Relaxed crystal structures

Zr6BN4 (C2/m), relaxed in r2SCAN:
{"group": "C2/m", "cell": {"a": 5.681, "b": 9.915, "c": 5.681, "beta": 109.51}, "sites": [["Zr", "4i", 0.245, 0, 0.756], ["Zr", "8j", 0.2413, 0.177, 0.2476], ["B", "2a", 0, 0, 0], ["N", "4g", 0, 0.3323, 0], ["N", "4h", 0, 0.1644, 0.5]]}
